Relaxed structures from a DFT study of Cr on Se's site in free-standing monolayer 2H-WSe2

They can include metastable forms and reference structures, such as a clean host or a free molecule. Learned potentials proposed many of the starting structures, and made any amorphous part.

A slab (CrSe71W36, charge -1, net moment 3 μB), relaxed in r2SCAN+rVV10:
108
Lattice="19.7951 0 0 -9.8975 17.143 0 0 0 19" pbc="T T F"
Se 0.001 1.904 7.721
Se 3.328 1.892 7.779
Se 16.469 1.893 7.78
Se -1.653 4.791 7.779
Se 1.654 4.791 7.779
Se 0 7.638 7.839
Se -8.224 16.172 7.779
Se -4.932 16.18 7.839
Se 4.932 16.18 7.839
Se 8.224 16.172 7.779
Se 6.605 1.906 7.856
Se 9.898 1.905 7.873
Se 13.191 1.906 7.856
Se 4.952 4.763 7.85
Se 8.25 4.761 7.874
Se 11.546 4.761 7.874
Se 14.844 4.763 7.851
Se -3.303 7.623 7.856
Se 3.304 7.623 7.856
Se 6.6 7.62 7.874
Se 9.898 7.618 7.88
Se 13.196 7.62 7.874
Se -4.949 10.475 7.873
Se -1.651 10.482 7.863
Se 1.651 10.481 7.863
Se 4.95 10.475 7.872
Se 8.248 10.474 7.873
Se 11.548 10.474 7.874
Se -6.596 13.327 7.856
Se -3.295 13.329 7.863
Se 0 13.333 7.868
Se 3.295 13.329 7.863
Se 6.597 13.327 7.856
Se 9.898 13.33 7.85
Se -1.643 16.188 7.863
Se 1.644 16.188 7.863
W 0 0.021 9.393
W -1.629 2.846 9.394
W 1.632 2.845 9.393
W 3.292 0.004 9.465
W 6.598 -0.001 9.517
W 13.198 -0.001 9.517
W 16.504 0.004 9.465
W 4.931 2.849 9.498
W 14.865 2.849 9.498
W 8.243 2.854 9.534
W 11.553 2.854 9.534
W -3.283 5.701 9.498
W 0 5.705 9.465
W 3.284 5.701 9.498
W 6.593 5.71 9.531
W 9.898 5.711 9.541
W 13.203 5.711 9.531
W -4.943 8.568 9.534
W -1.648 8.57 9.517
W 1.649 8.57 9.517
W 4.944 8.568 9.534
W 8.246 8.572 9.541
W 11.549 8.572 9.541
W -6.598 11.434 9.534
W -3.297 11.429 9.533
W 0 11.427 9.53
W 3.298 11.429 9.532
W 6.599 11.434 9.534
W 9.898 11.434 9.531
W -8.25 14.305 9.498
W -4.949 14.286 9.518
W -1.65 14.286 9.53
W 1.651 14.286 9.53
W 4.949 14.286 9.517
W 8.251 14.305 9.498
W 0 17.14 9.533
Se 3.208 1.899 11.128
Se 16.588 1.899 11.128
Se -1.599 4.684 11.128
Se 1.6 4.684 11.127
Se -8.289 16.272 11.128
Se 8.289 16.271 11.128
Se 6.569 1.903 11.181
Se 9.898 1.902 11.197
Se 13.227 1.903 11.182
Se 4.923 4.746 11.171
Se 14.873 4.746 11.172
Se 8.24 4.757 11.2
Se 11.556 4.757 11.2
Se -3.283 7.593 11.181
Se 0 7.589 11.161
Se 3.284 7.593 11.181
Se 6.591 7.613 11.199
Se 9.898 7.618 11.205
Se 13.205 7.613 11.2
Se -4.947 10.476 11.197
Se -1.648 10.467 11.192
Se 1.648 10.467 11.192
Se 4.948 10.476 11.197
Se 8.249 10.485 11.199
Se 11.547 10.485 11.2
Se -3.305 13.338 11.192
Se 0 13.333 11.194
Se 3.306 13.338 11.192
Se -6.612 13.359 11.182
Se 6.613 13.359 11.181
Se 9.898 13.363 11.172
Se -4.974 16.205 11.161
Se -1.657 16.193 11.193
Se 1.658 16.193 11.192
Se 4.975 16.205 11.161
Cr 0.002 1.904 11.279

A slab (CrSe71W36, charge -1, net moment 5 μB), relaxed in r2SCAN+rVV10:
108
Lattice="19.7951 0 0 -9.8975 17.143 0 0 0 19" pbc="T T F"
Se -0.004 1.885 7.633
Se 3.285 1.91 7.743
Se 16.516 1.912 7.738
Se -1.661 4.803 7.692
Se 1.65 4.784 7.716
Se -8.219 16.157 7.698
Se 8.217 16.151 7.692
Se 6.591 1.908 7.794
Se 9.897 1.91 7.809
Se 13.204 1.911 7.79
Se 4.944 4.758 7.791
Se 8.243 4.758 7.813
Se 11.546 4.76 7.81
Se 14.847 4.762 7.785
Se -3.305 7.627 7.781
Se 3.302 7.618 7.788
Se 6.596 7.612 7.807
Se 9.895 7.611 7.811
Se 13.196 7.615 7.801
Se 0.001 7.651 7.758
Se -4.949 10.474 7.794
Se -1.651 10.49 7.785
Se 1.653 10.489 7.786
Se 4.948 10.471 7.799
Se 8.244 10.463 7.799
Se 11.548 10.465 7.797
Se -6.59 13.319 7.773
Se -3.294 13.336 7.787
Se 0.002 13.342 7.793
Se 3.299 13.335 7.789
Se 6.596 13.319 7.782
Se 9.897 13.313 7.769
Se -4.939 16.189 7.769
Se -1.648 16.197 7.796
Se 1.647 16.197 7.796
Se 4.938 16.189 7.766
W -1.544 2.918 9.318
W 1.548 2.87 9.347
W 9.886 17.126 9.295
W 13.207 0.004 9.449
W 4.92 2.852 9.44
W 14.878 2.854 9.432
W -3.275 5.708 9.428
W -0.009 5.718 9.389
W 3.274 5.699 9.438
W -1.649 8.578 9.439
W 1.646 8.579 9.441
W -8.242 14.29 9.411
W -4.953 14.287 9.441
W 4.953 14.293 9.443
W 8.255 14.296 9.421
W -6.625 17.137 9.4
W 6.63 17.125 9.394
W 6.589 0.002 9.452
W 9.896 0.001 9.466
W 8.236 2.852 9.472
W 11.559 2.853 9.47
W 6.584 5.708 9.469
W 9.895 5.709 9.477
W 13.206 5.711 9.463
W -4.945 8.57 9.459
W 4.942 8.566 9.464
W 8.244 8.567 9.472
W 11.549 8.567 9.469
W -6.598 11.431 9.456
W -3.299 11.434 9.454
W 0.001 11.434 9.453
W 3.299 11.433 9.458
W 6.598 11.426 9.46
W 9.896 11.424 9.452
W -1.65 14.29 9.457
W 1.654 14.29 9.457
Se 16.645 1.915 11.026
Se 3.166 1.901 11.058
Se 6.559 1.901 11.12
Se 9.899 1.904 11.132
Se 13.241 1.905 11.116
Se -1.588 4.721 11.077
Se 1.578 4.712 11.073
Se 4.912 4.745 11.114
Se 14.882 4.748 11.104
Se 8.235 4.756 11.136
Se 11.559 4.757 11.133
Se -3.282 7.603 11.106
Se -0.002 7.603 11.085
Se 3.277 7.6 11.111
Se 6.586 7.613 11.133
Se 9.897 7.617 11.137
Se 13.207 7.615 11.129
Se -4.947 10.479 11.12
Se -1.649 10.475 11.113
Se 1.648 10.475 11.116
Se 4.945 10.477 11.124
Se 8.248 10.482 11.127
Se 11.548 10.482 11.123
Se -3.308 13.341 11.115
Se 0.001 13.337 11.119
Se 3.31 13.343 11.118
Se -6.612 13.355 11.105
Se 6.613 13.355 11.104
Se 9.905 13.352 11.089
Se -4.983 16.202 11.091
Se -1.66 16.194 11.123
Se 1.662 16.196 11.121
Se 4.985 16.209 11.091
Se -8.303 16.259 11.058
Se 8.296 16.253 11.058
Cr 0.094 1.713 11.367

A slab (CrSe71W36, charge -1, net moment 3 μB), relaxed in HSE06:
108
Lattice="19.7233 0 0 -9.8616 17.0809 0 0 0 19" pbc="T T F"
Se 0.001 1.898 7.687
Se 3.316 1.888 7.737
Se 16.409 1.888 7.737
Se -1.648 4.773 7.737
Se 1.649 4.774 7.737
Se -8.195 16.113 7.737
Se 8.195 16.112 7.737
Se 6.58 1.9 7.81
Se 9.862 1.899 7.825
Se 13.143 1.899 7.809
Se 4.934 4.747 7.806
Se 8.22 4.745 7.827
Se 11.504 4.745 7.826
Se 14.789 4.747 7.805
Se -3.292 7.596 7.809
Se 0 7.609 7.794
Se 3.292 7.596 7.81
Se 6.576 7.593 7.827
Se 9.862 7.591 7.833
Se 13.148 7.593 7.826
Se -4.932 10.437 7.825
Se -1.645 10.444 7.816
Se 1.645 10.444 7.816
Se 4.932 10.437 7.825
Se 8.218 10.437 7.827
Se 11.506 10.437 7.827
Se -6.573 13.279 7.81
Se -3.283 13.281 7.816
Se 0 13.285 7.82
Se 3.283 13.281 7.816
Se 6.573 13.279 7.809
Se 9.862 13.281 7.806
Se -4.915 16.123 7.794
Se -1.638 16.13 7.816
Se 1.638 16.13 7.815
Se 4.915 16.123 7.793
W 0 0.014 9.347
W -1.63 2.839 9.348
W 1.632 2.839 9.347
W 3.281 0.005 9.418
W 16.443 0.004 9.418
W 14.809 2.84 9.449
W -3.274 5.683 9.45
W 0 5.685 9.418
W 8.22 14.251 9.45
W 6.574 -0.001 9.467
W 13.149 -0.001 9.467
W 4.915 2.84 9.45
W 8.214 2.844 9.483
W 11.51 2.844 9.483
W 3.274 5.683 9.45
W 6.57 5.691 9.481
W 9.862 5.691 9.491
W 13.153 5.691 9.481
W -4.926 8.538 9.483
W -1.643 8.54 9.467
W 1.643 8.54 9.467
W 4.927 8.538 9.484
W 8.216 8.541 9.491
W 11.507 8.541 9.491
W -6.574 11.392 9.483
W -3.286 11.388 9.481
W 0 11.386 9.479
W 3.286 11.388 9.481
W 6.575 11.392 9.484
W 9.862 11.392 9.481
W -4.931 14.234 9.467
W -1.644 14.234 9.479
W 1.644 14.234 9.479
W 4.931 14.235 9.467
W -8.22 14.251 9.45
W 0 17.079 9.481
Se 3.204 1.893 11.079
Se 6.547 1.897 11.128
Se 9.862 1.896 11.143
Se 13.176 1.897 11.128
Se 16.518 1.892 11.078
Se -1.598 4.676 11.078
Se 1.598 4.676 11.078
Se 4.907 4.731 11.12
Se 8.21 4.74 11.146
Se 11.513 4.74 11.146
Se 14.816 4.731 11.119
Se -3.273 7.568 11.128
Se 0 7.564 11.108
Se 3.273 7.568 11.128
Se 6.567 7.587 11.146
Se 13.157 7.586 11.146
Se -4.929 10.439 11.143
Se -1.642 10.43 11.138
Se 1.642 10.43 11.138
Se 4.929 10.439 11.143
Se 8.218 10.447 11.146
Se 11.505 10.447 11.146
Se -6.587 13.309 11.128
Se -3.293 13.29 11.138
Se 0 13.285 11.14
Se 3.293 13.29 11.138
Se 6.587 13.309 11.128
Se 9.862 13.313 11.12
Se -4.955 16.146 11.108
Se -1.651 16.134 11.138
Se 1.651 16.134 11.138
Se 4.955 16.146 11.108
Se -8.255 16.206 11.078
Se 8.255 16.206 11.078
Se 9.862 7.591 11.151
Cr 0.002 1.898 11.313

A slab (CrSe71W36, charge -1, net moment 5 μB), relaxed in HSE06:
108
Lattice="19.7233 0 0 -9.8616 17.0809 0 0 0 19" pbc="T T F"
Se -0.006 1.877 7.605
Se 3.266 1.904 7.71
Se 13.159 1.903 7.749
Se 16.461 1.903 7.703
Se 14.795 4.743 7.744
Se -1.654 4.789 7.653
Se 1.645 4.765 7.681
Se -3.292 7.6 7.74
Se 0.002 7.624 7.718
Se 3.29 7.59 7.748
Se -1.644 10.452 7.742
Se 1.648 10.451 7.745
Se -6.567 13.271 7.733
Se -3.283 13.288 7.745
Se 3.288 13.286 7.749
Se 6.573 13.269 7.742
Se 9.86 13.261 7.73
Se -8.193 16.096 7.665
Se -4.923 16.13 7.728
Se 4.926 16.129 7.728
Se 8.194 16.089 7.663
Se 6.564 1.902 7.755
Se 9.861 1.903 7.768
Se 4.926 4.74 7.753
Se 8.214 4.74 7.771
Se 11.506 4.741 7.768
Se 6.572 7.583 7.766
Se 9.86 7.582 7.77
Se 13.149 7.586 7.759
Se -4.931 10.436 7.752
Se 4.931 10.432 7.759
Se 8.215 10.424 7.759
Se 11.507 10.425 7.756
Se 0.002 13.294 7.751
Se -1.641 16.139 7.754
Se 1.644 16.138 7.755
W -1.538 2.919 9.279
W 1.535 2.866 9.311
W -0.006 5.701 9.348
W 9.855 17.062 9.262
W 6.565 0.001 9.407
W 9.862 0.001 9.42
W 13.161 0.004 9.405
W 4.9 2.843 9.4
W 8.207 2.841 9.427
W 11.519 2.842 9.424
W 14.824 2.844 9.389
W -3.264 5.689 9.386
W 3.264 5.68 9.397
W 6.562 5.687 9.425
W 9.861 5.686 9.431
W 13.16 5.69 9.418
W -4.927 8.539 9.414
W -1.643 8.549 9.394
W 1.642 8.548 9.398
W 4.925 8.534 9.42
W 8.215 8.533 9.427
W 11.508 8.534 9.424
W -6.573 11.387 9.411
W -3.286 11.392 9.409
W 0.001 11.393 9.408
W 3.288 11.391 9.413
W 6.575 11.384 9.416
W 9.862 11.378 9.409
W -8.217 14.232 9.371
W -4.934 14.235 9.396
W -1.644 14.239 9.411
W 1.648 14.238 9.413
W 4.935 14.238 9.4
W 8.225 14.236 9.38
W -6.599 17.07 9.358
W 6.609 17.059 9.355
Se 3.159 1.893 11.01
Se 16.58 1.909 10.98
Se -1.582 4.715 11.036
Se 1.572 4.703 11.032
Se -0.002 7.58 11.038
Se 9.868 13.297 11.046
Se -4.964 16.142 11.045
Se 4.967 16.148 11.045
Se -8.266 16.183 11.012
Se 8.267 16.183 11.017
Se 6.537 1.893 11.072
Se 9.864 1.896 11.082
Se 13.193 1.897 11.069
Se 4.897 4.729 11.069
Se 8.207 4.737 11.088
Se 11.519 4.738 11.084
Se 14.827 4.731 11.057
Se -3.27 7.578 11.058
Se 3.266 7.574 11.065
Se 6.563 7.585 11.086
Se 9.863 7.587 11.088
Se 13.16 7.586 11.081
Se -4.928 10.441 11.071
Se -1.642 10.438 11.065
Se 1.642 10.438 11.068
Se 4.928 10.438 11.077
Se 8.219 10.44 11.079
Se 11.508 10.441 11.075
Se -6.586 13.303 11.056
Se -3.295 13.293 11.067
Se 0.001 13.289 11.071
Se 3.298 13.294 11.07
Se 6.588 13.302 11.059
Se -1.653 16.135 11.074
Se 1.657 16.137 11.073
Cr 0.075 1.751 11.395

A slab (CrSe71W36, charge -2, net moment 4 μB), relaxed in r2SCAN+rVV10:
108
Lattice="19.7951 0 0 -9.8975 17.143 0 0 0 19" pbc="T T F"
Se 0.002 1.904 7.733
Se 3.336 1.892 7.778
Se 16.465 1.895 7.782
Se -1.654 4.791 7.788
Se 1.65 4.794 7.789
Se 0 7.641 7.847
Se -8.217 16.172 7.787
Se -4.927 16.178 7.847
Se 4.928 16.179 7.847
Se 8.216 16.173 7.788
Se 6.609 1.904 7.868
Se 9.899 1.907 7.883
Se 13.189 1.906 7.869
Se 4.954 4.761 7.865
Se 8.249 4.763 7.89
Se 11.544 4.763 7.889
Se 14.84 4.762 7.867
Se -3.306 7.622 7.87
Se 3.306 7.621 7.87
Se 6.601 7.623 7.887
Se 9.898 7.621 7.898
Se 13.194 7.623 7.887
Se -4.95 10.474 7.886
Se -1.653 10.482 7.88
Se 1.653 10.481 7.879
Se 4.95 10.474 7.887
Se 8.249 10.477 7.89
Se 11.546 10.478 7.891
Se -6.594 13.328 7.87
Se -3.294 13.329 7.874
Se 0.001 13.331 7.884
Se 3.295 13.329 7.874
Se 6.595 13.328 7.87
Se 9.899 13.334 7.861
Se -1.641 16.187 7.877
Se 1.641 16.188 7.878
W 0.001 0.014 9.396
W -1.639 2.846 9.397
W 1.648 2.842 9.393
W 3.3 0.014 9.471
W 9.896 0.005 9.545
W 16.494 0.014 9.472
W 4.93 2.839 9.506
W 14.868 2.839 9.506
W 8.249 2.852 9.547
W 11.548 2.853 9.547
W -3.278 5.698 9.508
W -0.006 5.711 9.473
W 3.28 5.696 9.508
W 6.591 5.716 9.542
W 13.199 5.717 9.542
W -1.646 8.566 9.528
W 1.646 8.566 9.528
W 4.948 8.566 9.547
W 14.847 8.567 9.547
W -6.596 11.433 9.547
W -3.302 11.435 9.545
W 0.001 11.424 9.543
W 3.299 11.434 9.545
W 6.598 11.433 9.547
W 9.896 11.447 9.544
W -8.25 14.306 9.507
W -4.944 14.287 9.528
W -1.652 14.284 9.542
W 1.655 14.283 9.542
W 4.945 14.288 9.528
W 8.254 14.306 9.508
W -3.299 17.14 9.527
W 3.301 17.141 9.527
W 9.897 5.713 9.555
W 8.244 8.575 9.556
W 11.551 8.575 9.556
Se 3.206 1.898 11.14
Se 16.592 1.901 11.139
Se -1.598 4.68 11.133
Se 1.595 4.68 11.129
Se -8.285 16.281 11.133
Se 8.285 16.279 11.132
Se 6.57 1.901 11.19
Se 9.899 1.903 11.211
Se 13.226 1.902 11.191
Se 4.921 4.74 11.176
Se 14.873 4.742 11.175
Se 8.237 4.758 11.209
Se 11.556 4.758 11.21
Se -3.283 7.592 11.19
Se 0 7.588 11.171
Se 3.283 7.59 11.19
Se 6.59 7.614 11.213
Se 9.898 7.621 11.216
Se 13.204 7.615 11.214
Se -4.947 10.475 11.209
Se -1.65 10.466 11.2
Se 1.65 10.465 11.201
Se 4.947 10.476 11.208
Se 8.25 10.49 11.211
Se 11.545 10.491 11.21
Se -3.305 13.34 11.205
Se 0.001 13.331 11.203
Se 3.307 13.34 11.205
Se -6.611 13.363 11.189
Se 6.612 13.363 11.189
Se 9.899 13.373 11.183
Se -4.973 16.205 11.17
Se -1.657 16.193 11.202
Se 1.656 16.194 11.201
Se 4.974 16.205 11.17
Cr 0.013 1.897 11.267

A slab (CrSe71W36, charge -2, net moment 2 μB), relaxed in r2SCAN+rVV10:
108
Lattice="19.7951 0 0 -9.8975 17.143 0 0 0 19" pbc="T T F"
Se 0.001 1.905 7.723
Se 3.327 1.894 7.783
Se 16.47 1.895 7.787
Se -1.653 4.791 7.79
Se 1.653 4.792 7.783
Se -8.224 16.174 7.79
Se 8.224 16.172 7.785
Se 6.604 1.908 7.867
Se 9.896 1.907 7.886
Se 13.191 1.907 7.868
Se 4.95 4.763 7.866
Se 8.25 4.762 7.887
Se 11.546 4.763 7.888
Se 14.844 4.763 7.862
Se -3.304 7.623 7.866
Se -0.001 7.639 7.85
Se 3.304 7.623 7.866
Se 6.599 7.621 7.886
Se 9.897 7.619 7.893
Se 13.196 7.62 7.888
Se -4.951 10.476 7.887
Se -1.651 10.481 7.876
Se 1.652 10.483 7.877
Se 4.95 10.474 7.886
Se 8.248 10.475 7.888
Se 11.548 10.476 7.888
Se -6.598 13.328 7.866
Se -3.296 13.33 7.876
Se -0.001 13.333 7.881
Se 3.295 13.329 7.875
Se 6.597 13.329 7.868
Se 9.897 13.331 7.862
Se -4.932 16.18 7.852
Se -1.643 16.189 7.878
Se 1.644 16.19 7.876
Se 4.932 16.182 7.85
W -0.004 0.027 9.397
W -1.626 2.842 9.399
W 1.632 2.847 9.395
W 3.292 0.012 9.471
W 6.595 0.004 9.527
W 9.899 0.001 9.543
W 13.199 0.001 9.527
W 16.508 0.006 9.471
W 4.925 2.842 9.507
W 14.867 2.849 9.506
W 8.24 2.855 9.545
W 11.553 2.853 9.545
W -3.284 5.703 9.506
W 0.005 5.703 9.471
W 3.274 5.702 9.506
W 6.596 5.714 9.541
W 13.206 5.711 9.541
W -4.942 8.565 9.544
W -1.653 8.568 9.527
W 1.65 8.567 9.526
W 4.943 8.565 9.544
W -6.6 11.439 9.545
W -3.296 11.431 9.543
W -0.001 11.428 9.541
W 3.301 11.431 9.543
W 6.598 11.437 9.544
W 9.898 11.439 9.541
W -8.251 14.306 9.507
W -4.953 14.285 9.527
W -1.652 14.285 9.541
W 1.651 14.286 9.541
W 4.95 14.288 9.526
W 8.251 14.309 9.506
W 9.896 5.714 9.552
W 8.246 8.571 9.552
W 11.548 8.572 9.553
Se 3.203 1.901 11.137
Se 16.592 1.9 11.133
Se -1.596 4.682 11.131
Se 1.597 4.681 11.135
Se -8.291 16.279 11.13
Se 8.291 16.275 11.134
Se 6.566 1.905 11.19
Se 9.896 1.905 11.205
Se 13.229 1.904 11.189
Se 4.919 4.746 11.174
Se 14.875 4.745 11.179
Se 8.239 4.757 11.208
Se 11.557 4.758 11.206
Se -3.283 7.591 11.191
Se -0.001 7.587 11.166
Se 3.283 7.591 11.189
Se 6.59 7.614 11.209
Se 9.897 7.619 11.214
Se 13.206 7.613 11.207
Se -4.948 10.477 11.204
Se -1.648 10.466 11.2
Se 1.649 10.468 11.198
Se 4.948 10.476 11.204
Se 8.249 10.486 11.207
Se 11.546 10.488 11.207
Se -3.307 13.34 11.201
Se -0.001 13.333 11.202
Se 3.307 13.339 11.2
Se -6.615 13.362 11.191
Se 6.614 13.363 11.188
Se 9.896 13.367 11.179
Se -4.977 16.206 11.166
Se -1.658 16.194 11.199
Se 1.659 16.194 11.2
Se 4.977 16.207 11.166
Cr 0.009 1.904 11.277

A slab (CrSe71W36, charge -2, net moment 6 μB), relaxed in r2SCAN+rVV10:
108
Lattice="19.7951 0 0 -9.8975 17.143 0 0 0 19" pbc="T T F"
Se 0.003 1.869 7.552
Se 3.253 1.929 7.742
Se 16.55 1.929 7.75
Se -1.652 4.786 7.701
Se 1.657 4.794 7.694
Se 0 7.657 7.739
Se 9.899 13.303 7.731
Se -8.218 16.146 7.657
Se 8.214 16.142 7.654
Se -4.94 16.195 7.739
Se 4.939 16.194 7.739
Se 6.587 1.912 7.781
Se 9.899 1.909 7.796
Se 13.211 1.911 7.781
Se 4.944 4.756 7.778
Se 8.248 4.753 7.802
Se 11.551 4.753 7.803
Se 14.856 4.755 7.782
Se -3.298 7.624 7.766
Se 3.3 7.625 7.764
Se 6.597 7.607 7.792
Se 9.899 7.607 7.798
Se 13.202 7.607 7.793
Se -4.947 10.471 7.78
Se -1.65 10.493 7.77
Se 1.651 10.493 7.769
Se 4.949 10.471 7.779
Se 8.246 10.459 7.778
Se 11.552 10.458 7.779
Se -6.594 13.317 7.756
Se -3.297 13.338 7.769
Se 0 13.348 7.775
Se 3.297 13.338 7.769
Se 6.593 13.316 7.754
Se -1.649 16.201 7.782
Se 1.649 16.2 7.783
W 9.89 17.134 9.225
W -1.441 2.894 9.334
W 1.457 2.903 9.323
W 6.58 0.002 9.433
W 13.215 0.003 9.434
W 14.882 2.848 9.428
W 4.913 2.851 9.425
W -3.272 5.715 9.418
W 0.003 5.728 9.376
W 3.277 5.714 9.414
W -4.936 8.567 9.446
W -1.649 8.581 9.423
W 1.65 8.581 9.422
W 4.939 8.566 9.444
W -6.598 11.428 9.436
W -3.3 11.436 9.437
W 0.001 11.442 9.434
W 3.301 11.436 9.436
W 6.601 11.429 9.435
W 9.899 11.424 9.429
W -4.954 14.3 9.418
W -1.654 14.291 9.439
W 1.654 14.29 9.439
W 4.955 14.298 9.417
W 8.263 14.289 9.38
W 11.532 14.292 9.381
W -6.634 17.123 9.365
W 6.634 17.116 9.367
W 9.897 0.004 9.452
W 8.24 2.846 9.459
W 11.558 2.845 9.46
W 6.588 5.702 9.453
W 9.899 5.707 9.465
W 13.21 5.703 9.455
W 8.244 8.564 9.454
W 11.553 8.564 9.455
Se 3.118 1.913 11.003
Se 16.68 1.908 11.005
Se -8.324 16.268 11.012
Se 8.32 16.263 11.016
Se 6.551 1.898 11.105
Se 9.898 1.899 11.122
Se 13.244 1.897 11.107
Se -1.569 4.721 11.071
Se 1.575 4.722 11.069
Se 4.905 4.746 11.095
Se 14.895 4.744 11.096
Se 8.237 4.752 11.121
Se 11.561 4.751 11.121
Se -3.275 7.606 11.096
Se 0.002 7.611 11.071
Se 3.277 7.605 11.093
Se 6.585 7.611 11.112
Se 9.898 7.618 11.121
Se 13.212 7.612 11.113
Se -4.947 10.481 11.102
Se -1.648 10.48 11.094
Se 1.649 10.48 11.094
Se 4.949 10.481 11.1
Se 8.249 10.483 11.103
Se 11.548 10.483 11.103
Se -3.316 13.347 11.095
Se 0 13.343 11.102
Se 3.316 13.346 11.094
Se -6.621 13.363 11.074
Se 6.621 13.362 11.074
Se 9.898 13.351 11.064
Se -4.999 16.211 11.071
Se -1.666 16.196 11.103
Se 1.666 16.195 11.103
Se 4.997 16.209 11.072
Cr 0.011 1.716 11.448

A slab (CrSe71W36, charge -2, net moment 2 μB), relaxed in HSE06:
108
Lattice="19.7233 0 0 -9.8616 17.0809 0 0 0 19" pbc="T T F"
Se 0 1.899 7.689
Se 3.316 1.889 7.741
Se 16.41 1.889 7.746
Se -1.649 4.771 7.749
Se 1.647 4.774 7.746
Se -8.196 16.114 7.75
Se 6.58 1.899 7.823
Se 9.863 1.9 7.842
Se 13.145 1.899 7.826
Se 4.934 4.746 7.821
Se 8.221 4.745 7.843
Se 11.504 4.745 7.844
Se 14.79 4.744 7.824
Se -3.292 7.594 7.824
Se 0 7.608 7.81
Se 3.292 7.595 7.822
Se 6.575 7.593 7.842
Se 9.862 7.591 7.849
Se 13.149 7.592 7.843
Se -4.932 10.435 7.844
Se -1.645 10.443 7.834
Se 1.645 10.443 7.833
Se 4.932 10.436 7.843
Se 8.218 10.437 7.844
Se 11.506 10.437 7.845
Se -6.574 13.279 7.823
Se -3.284 13.281 7.832
Se 0 13.284 7.838
Se 3.284 13.282 7.832
Se 6.573 13.28 7.824
Se 9.862 13.281 7.818
Se -4.916 16.122 7.808
Se -1.637 16.131 7.833
Se 1.638 16.131 7.834
Se 4.917 16.122 7.81
Se 8.194 16.113 7.75
W -0.001 0.023 9.353
W 3.279 0.013 9.425
W 16.445 0.012 9.429
W -1.627 2.833 9.357
W 1.632 2.835 9.351
W 0 5.68 9.428
W 6.571 0 9.479
W 9.862 0.002 9.496
W 13.152 0 9.481
W 4.91 2.835 9.459
W 8.212 2.844 9.496
W 11.512 2.843 9.498
W 14.815 2.834 9.463
W -3.269 5.683 9.463
W 3.269 5.683 9.459
W 6.571 5.692 9.493
W 9.862 5.692 9.504
W 13.154 5.692 9.495
W -4.925 8.532 9.498
W -1.647 8.536 9.481
W 1.647 8.536 9.48
W 4.925 8.533 9.496
W 8.216 8.539 9.504
W 11.507 8.539 9.505
W -6.574 11.396 9.497
W -3.286 11.389 9.496
W 0 11.386 9.494
W 3.287 11.39 9.496
W 6.574 11.395 9.497
W 9.862 11.398 9.494
W -4.934 14.234 9.479
W -1.645 14.233 9.493
W 1.645 14.234 9.494
W 4.934 14.233 9.481
W 8.223 14.25 9.461
W -8.222 14.25 9.461
Se 3.2 1.895 11.087
Se 6.544 1.897 11.137
Se 13.18 1.897 11.14
Se 16.526 1.894 11.091
Se -1.595 4.669 11.087
Se 1.596 4.669 11.084
Se 4.904 4.728 11.124
Se 14.819 4.728 11.128
Se -3.272 7.565 11.141
Se 0 7.559 11.116
Se 3.273 7.564 11.139
Se -1.642 10.429 11.149
Se 1.643 10.429 11.148
Se -6.589 13.312 11.139
Se -3.296 13.291 11.149
Se 3.295 13.291 11.15
Se 6.59 13.311 11.139
Se 9.862 13.315 11.131
Se -4.959 16.147 11.115
Se -1.652 16.136 11.148
Se 1.651 16.135 11.149
Se 4.959 16.146 11.118
Se -8.258 16.213 11.081
Se 8.258 16.21 11.083
Se 9.861 1.897 11.154
Se 8.21 4.74 11.156
Se 11.513 4.74 11.157
Se 6.566 7.586 11.156
Se 9.862 7.591 11.162
Se 13.157 7.586 11.158
Se -4.929 10.437 11.153
Se 4.93 10.437 11.152
Se 8.219 10.448 11.155
Se 11.504 10.448 11.155
Se 0 13.284 11.151
Cr 0.013 1.896 11.311
